Relaxed crystal structures

Pb3SiO8 (Immm), relaxed in r2SCAN:
{"group": "Immm", "cell": {"a": 6.426, "b": 6.827, "c": 6.767}, "sites": [["Pb", "2a", 0, 0, 0], ["Pb", "4f", 0.2514, 0.5, 0], ["Si", "2b", 0, 0.5, 0.5], ["O", "4g", 0, 0.2999, 0], ["O", "4h", 0, 0.2126, 0.5], ["O", "8m", 0.2923, 0, 0.1766]]}

Pb3GeO8 (Immm), relaxed in r2SCAN:
{"group": "Immm", "cell": {"a": 6.534, "b": 6.864, "c": 6.864}, "sites": [["Pb", "2a", 0, 0, 0], ["Pb", "4f", 0.251, 0.5, 0], ["Ge", "2b", 0, 0.5, 0.5], ["O", "4g", 0, 0.3023, 0], ["O", "4h", 0, 0.2082, 0.5], ["O", "8m", 0.2791, 0, 0.1819]]}

Sn3SiO8 (Immm), relaxed in r2SCAN:
{"group": "Immm", "cell": {"a": 6.138, "b": 6.558, "c": 6.541}, "sites": [["Sn", "2a", 0, 0, 0], ["Sn", "4f", 0.2497, 0.5, 0], ["Si", "2b", 0, 0.5, 0.5], ["O", "4g", 0, 0.3008, 0], ["O", "4h", 0, 0.208, 0.5], ["O", "8m", 0.2799, 0, 0.1826]]}

Pb3SnO8 (Immm), relaxed in r2SCAN:
{"group": "Immm", "cell": {"a": 6.708, "b": 6.96, "c": 6.971}, "sites": [["Pb", "2a", 0, 0, 0], ["Pb", "4f", 0.251, 0.5, 0], ["Sn", "2b", 0, 0.5, 0.5], ["O", "4g", 0, 0.3054, 0], ["O", "4h", 0, 0.1997, 0.5], ["O", "8m", 0.2607, 0, 0.189]]}
